Relaxed structures: I4/mmm In(101) on Fm-3m Co2MnGa(100)

5 cells of In(101) on 3 of Co2MnGa(100), with [1-3-1] along [001]; the film is strained by +2.2% and −1.4% in the plane and −0.5% along its normal. The learned potential PET-MAD placed the film on the substrate, for up to three pairs of terminations. DFT then relaxed up to 6 Å on each side of the interface, with the rest of the substrate held and the rest of the film rigid, and the same atoms of each slab alone.

The interface (Co30Ga15In25Mn15), relaxed in r2SCAN+rVV10:
85
Lattice="4.0022 4.0022 0 -8.0043 4.0022 0 0 0 40.32" pbc="T T F"
Ga 0 0 7.457
Mn -2.001 2.001 7.457
Mn 2.001 2.001 7.457
Ga -4.002 4.002 7.457
Ga 0 4.002 7.457
Mn -2.001 6.003 7.457
Co -4.002 2.001 8.872
Co 0 2.001 8.872
Co -6.003 4.002 8.872
Co -2.001 4.002 8.872
Co 2.001 4.002 8.872
Co -4.002 6.003 8.872
Mn 0 0 10.287
Ga -2.001 2.001 10.287
Ga 2.001 2.001 10.287
Mn -4.002 4.002 10.287
Mn 0 4.002 10.287
Ga -2.001 6.003 10.287
Co -4.002 2.001 11.702
Co 0 2.001 11.702
Co -6.003 4.002 11.702
Co -2.001 4.002 11.702
Co 2.001 4.002 11.702
Co -4.002 6.003 11.702
Ga 0 0 13.117
Mn -2.001 2.001 13.117
Mn 2.001 2.001 13.117
Ga -4.002 4.002 13.117
Ga 0 4.002 13.117
Mn -2.001 6.003 13.117
Co -4.002 2.001 14.532
Co 0 2.001 14.532
Co -6.003 4.002 14.532
Co -2.001 4.002 14.532
Co 2.001 4.002 14.532
Co -4.002 6.003 14.532
Ga -1.997 2 15.926
Mn -4.013 4.012 15.949
Mn 0.002 4.001 15.934
Ga -5.987 5.991 15.949
Ga -2.012 6.018 15.948
Mn -3.993 7.993 15.951
Co -4.005 2.004 17.346
Co 0.019 1.991 17.346
Co -2.011 4.012 17.338
Co 2.007 3.993 17.347
Co -6.004 4.004 17.404
Co -3.999 6.004 17.412
Mn -1.984 2.007 18.666
Ga -0.023 3.999 18.706
Ga -0.021 0.021 18.796
Mn 1.979 2.035 18.835
Ga -3.991 3.975 18.776
Mn -1.962 5.975 18.826
Co -0.088 2.06 20.206
Co -3.978 5.986 20.228
Co -3.809 1.92 20.288
Co -2.013 3.779 20.282
Co -5.987 3.993 20.255
Co 1.865 4.239 20.28
In -5.949 5.992 21.9
In -2.042 6.013 21.914
In -0.22 0.252 22.059
In -0.089 3.912 22.131
In -3.802 3.766 22.193
In -0.793 0.568 24.917
In -3.13 2.875 24.911
In -5.579 5.373 24.86
In -2.367 6.201 24.905
In 0.005 3.752 24.997
In 0.519 2.012 27.552
In -5.085 3.613 27.552
In -1.883 4.413 27.552
In 1.319 5.214 27.552
In -4.284 6.814 27.552
In -1.325 2.531 30.166
In 1.877 3.331 30.166
In -6.928 4.132 30.166
In -3.726 4.932 30.166
In -0.525 5.733 30.166
In -0.764 0.669 32.863
In -3.166 3.07 32.863
In 0.036 3.871 32.863
In -5.567 5.471 32.863
In -2.365 6.272 32.863

The strained slab of I4/mmm In(101) alone (In25), relaxed in r2SCAN+rVV10:
25
Lattice="4.0022 4.0022 0 -8.0043 4.0022 0 0 0 24" pbc="T T F"
In -1.362 2.346 6.623
In 1.839 3.146 6.623
In -6.967 3.946 6.622
In -3.765 4.747 6.623
In -0.562 5.548 6.624
In -0.721 0.582 9.312
In -3.122 2.984 9.312
In 0.08 3.784 9.312
In -5.524 5.384 9.312
In -2.322 6.186 9.312
In 0.596 1.978 11.989
In -5.007 3.579 11.989
In -1.805 4.38 11.989
In 1.396 5.18 11.989
In -4.207 6.781 11.989
In -1.248 2.498 14.604
In 1.954 3.298 14.604
In -6.851 4.098 14.604
In -3.649 4.899 14.604
In -0.447 5.699 14.604
In -0.687 0.636 17.301
In -3.088 3.037 17.301
In 0.113 3.837 17.301
In -5.49 5.438 17.301
In -2.288 6.239 17.301

The interface (Co30Ga15In25Mn15), relaxed in r2SCAN+rVV10:
85
Lattice="4.0022 4.0022 0 -8.0043 4.0022 0 0 0 40.32" pbc="T T F"
Co -4.002 2.001 7.417
Co 0 2.001 7.417
Co -6.003 4.002 7.417
Co -2.001 4.002 7.417
Co 2.001 4.002 7.417
Co -4.002 6.003 7.417
Mn 0 0 8.832
Ga -2.001 2.001 8.832
Ga 2.001 2.001 8.832
Mn -4.002 4.002 8.832
Mn 0 4.002 8.832
Ga -2.001 6.003 8.832
Co -4.002 2.001 10.247
Co 0 2.001 10.247
Co -6.003 4.002 10.247
Co -2.001 4.002 10.247
Co 2.001 4.002 10.247
Co -4.002 6.003 10.247
Ga 0 0 11.662
Mn -2.001 2.001 11.662
Mn 2.001 2.001 11.662
Ga -4.002 4.002 11.662
Ga 0 4.002 11.662
Mn -2.001 6.003 11.662
Co -4.002 2.001 13.077
Co 0 2.001 13.077
Co -6.003 4.002 13.077
Co -2.001 4.002 13.077
Co 2.001 4.002 13.077
Co -4.002 6.003 13.077
Mn 0 0 14.492
Ga -2.001 2.001 14.492
Ga 2.001 2.001 14.492
Mn -4.002 4.002 14.492
Mn 0 4.002 14.492
Ga -2.001 6.003 14.492
Co -0.001 2.005 15.911
Co -6.002 3.999 15.908
Co -2 4.002 15.911
Co 1.998 4.005 15.908
Co -4.002 5.999 15.91
Co 0 6.002 15.909
Ga -0.002 0.001 17.313
Mn -2.002 2.007 17.318
Mn 2 2.001 17.309
Ga -3.995 3.998 17.323
Ga -0.007 4.003 17.326
Mn -2 5.997 17.316
Co -6.002 4.01 18.74
Co 1.998 3.995 18.743
Co -0.01 1.997 18.771
Co -2.002 4.001 18.803
Co -3.992 6.005 18.758
Co -0.001 6.003 18.753
Ga -2.025 1.966 20.107
Ga -5.998 6.003 20.077
Ga -1.983 6.038 20.102
Mn -4.035 4.003 20.238
Mn 0.03 4.007 20.249
Mn -4.002 7.996 20.216
In -2.023 4.037 22.431
In 0.3 1.769 22.491
In -4.368 6.323 22.546
In -5.31 3.271 22.725
In 1.238 4.842 22.751
In -1.001 2.743 25.292
In -6.633 4.379 25.339
In -3.343 5.116 25.305
In 2.254 3.484 25.365
In -0.18 5.932 25.384
In -0.567 0.958 28.067
In -2.968 3.359 28.067
In 0.233 4.16 28.067
In -5.37 5.761 28.067
In -2.168 6.561 28.067
In -2.411 1.477 30.681
In 0.791 2.277 30.681
In -4.812 3.878 30.681
In -1.61 4.679 30.681
In -4.012 7.08 30.681
In -1.05 2.817 33.378
In 2.152 3.617 33.378
In -6.653 4.418 33.378
In -3.451 5.218 33.378
In -0.249 6.018 33.378
